Relaxed structures from a DFT study of these cases:
- rock-salt MgO with 2 Ca for Mg in 16 formula units; one quasi-random cell, stress-free
- rock-salt CaO; stress-free

They can include metastable forms, forms that only their symmetry keeps from distorting, and reference structures, such as a clean host or a free molecule. Many lattices were held, and may come from another functional. Learned potentials proposed many of the starting structures, and made any amorphous part.

A crystal, started in the rock salt structure (CaMg7O8), relaxed in PBEsol with the lattice free:
{"group": "Fmmm", "cell": {"a": 8.587, "b": 12.129, "c": 12.158}, "sites": [["Ca", "8h", 0, 0.1267, 0.5], ["Mg", "8h", 0, 0.1224, 0], ["Mg", "16j", 0.25, 0.25, 0.1279], ["Mg", "16m", 0, 0.1247, 0.2478], ["Mg", "16n", 0.2442, 0, 0.1277], ["O", "8i", 0, 0, 0.1248], ["O", "8i", 0, 0, 0.3632], ["O", "16k", 0.25, 0.1249, 0.25], ["O", "16m", 0, 0.2446, 0.1307], ["O", "16o", 0.2386, 0.125, 0]]}

A crystal, started in the rock salt structure (CaMg7O8), relaxed in r2SCAN+rVV10 with the lattice free:
{"group": "Fmmm", "cell": {"a": 8.552, "b": 12.075, "c": 12.11}, "sites": [["Ca", "8h", 0, 0.1266, 0.5], ["Mg", "8h", 0, 0.1223, 0], ["Mg", "16j", 0.25, 0.25, 0.128], ["Mg", "16m", 0, 0.1247, 0.2477], ["Mg", "16n", 0.2438, 0, 0.1279], ["O", "8i", 0, 0, 0.1248], ["O", "8i", 0, 0, 0.3623], ["O", "16k", 0.25, 0.125, 0.25], ["O", "16m", 0, 0.2444, 0.1311], ["O", "16o", 0.2379, 0.125, 0]]}

A crystal, started in the rock salt structure (CaMg7O8), relaxed in LDA with the lattice free:
{"group": "Fmmm", "cell": {"a": 8.488, "b": 11.988, "c": 12.018}, "sites": [["Ca", "8h", 0, 0.1266, 0.5], ["Mg", "8h", 0, 0.1225, 0], ["Mg", "16j", 0.25, 0.25, 0.1278], ["Mg", "16m", 0, 0.1247, 0.2478], ["Mg", "16n", 0.2443, 0, 0.1276], ["O", "8i", 0, 0, 0.1248], ["O", "8i", 0, 0, 0.363], ["O", "16k", 0.25, 0.125, 0.25], ["O", "16m", 0, 0.2446, 0.1308], ["O", "16o", 0.2385, 0.125, 0]]}
